Relaxed crystal structures

In3Ga2Sb5 (I4/mmm), relaxed in r2SCAN+rVV10:
{"group": "I4/mmm", "cell": {"a": 4.264, "c": 29.365}, "sites": [["In", "2a", 0, 0, 0], ["In", "4e", 0, 0, 0.2045], ["Ga", "4e", 0, 0, 0.2995], ["Sb", "2b", 0, 0, 0.5], ["Sb", "4e", 0, 0, 0.1027], ["Sb", "4e", 0, 0, 0.3956]]}

In3Ga2Sb5 (C2), relaxed in r2SCAN+rVV10:
{"group": "I2", "cell": {"a": 10.055, "b": 6.355, "c": 10.018, "beta": 89.78}, "sites": [["In", "2a", 0, 0, 0], ["In", "4c", 0.9038, 0.5006, 0.3037], ["Ga", "4c", 0.3007, 0.5016, 0.1037], ["Sb", "2b", 0, 0.7792, 0.5], ["Sb", "4c", 0.113, 0.251, 0.2027], ["Sb", "4c", 0.2048, 0.7353, 0.9078]]}

In3Ga2Sb5 (I-4m2), relaxed in r2SCAN+rVV10:
{"group": "I-4m2", "cell": {"a": 4.487, "c": 31.894}, "sites": [["In", "2a", 0, 0, 0], ["In", "4e", 0, 0, 0.6051], ["Ga", "4e", 0, 0, 0.2038], ["Sb", "4f", 0, 0.5, 0.0526], ["Sb", "4f", 0, 0.5, 0.6579], ["Sb", "2c", 0, 0.5, 0.25]]}

In3Ga2Sb5 (Cmc21), relaxed in r2SCAN+rVV10:
{"group": "Cmc2_1", "cell": {"a": 22.364, "b": 7.757, "c": 7.377}, "sites": [["In", "4a", 0, 0.3291, 0], ["In", "8b", 0.1997, 0.3315, 0.001], ["Ga", "8b", 0.4029, 0.3392, -0.0009], ["Sb", "4a", 0, 0.323, 0.3843], ["Sb", "8b", 0.1935, 0.3239, 0.3826], ["Sb", "8b", 0.3998, 0.3469, 0.36]]}

In3Ga2Sb5 (C2), relaxed in r2SCAN+rVV10:
{"group": "C2", "cell": {"a": 14.17, "b": 6.364, "c": 14.202, "beta": 89.81}, "sites": [["Ga", "4c", 0.1493, 0.25, 0.0508], ["In", "4c", 0.4511, 0.2486, 0.1476], ["In", "4c", 0.7501, 0.2484, 0.2443], ["Ga", "4c", 0.0492, 0.247, 0.3498], ["In", "4c", 0.351, 0.2473, 0.4526], ["Sb", "2a", 0, 0.0235, 0], ["Sb", "4c", 0.2959, 0.0031, 0.0883], ["Sb", "4c", 0.5995, 0.9766, 0.2006], ["Sb", "4c", 0.9056, 0.0061, 0.3019], ["Sb", "4c", 0.1946, 0.0086, 0.3947], ["Sb", "2b", 0, 0.4745, 0.5]]}

In3Ga2Sb5 (C2), relaxed in r2SCAN+rVV10:
{"group": "C2", "cell": {"a": 14.169, "b": 6.36, "c": 28.414, "beta": 89.81}, "sites": [["Ga", "4c", 0.1503, 0.25, 0.0247], ["In", "4c", 0.4498, 0.2493, 0.0737], ["In", "4c", 0.7495, 0.2502, 0.1242], ["Ga", "4c", 0.0492, 0.2503, 0.1729], ["Ga", "4c", 0.3504, 0.2508, 0.222], ["In", "4c", 0.6486, 0.2499, 0.2716], ["In", "4c", 0.9512, 0.2489, 0.3218], ["In", "4c", 0.2498, 0.2491, 0.3741], ["Ga", "4c", 0.5481, 0.2486, 0.425], ["In", "4c", 0.8522, 0.2499, 0.4758], ["Sb", "2a", 0, 0.0248, 0], ["Sb", "4c", 0.2951, 0.0001, 0.0451], ["Sb", "4c", 0.5998, 0.9791, 0.0988], ["Sb", "4c", 0.9046, 0.0004, 0.1523], ["Sb", "4c", 0.1993, 0.0265, 0.1981], ["Sb", "4c", 0.495, 0.0004, 0.2428], ["Sb", "4c", 0.801, 0.9867, 0.2947], ["Sb", "4c", 0.098, 0.9842, 0.352], ["Sb", "4c", 0.4064, 0.0053, 0.3997], ["Sb", "4c", 0.6941, 0.0136, 0.4482], ["Sb", "2b", 0, 0.9751, 0.5]]}
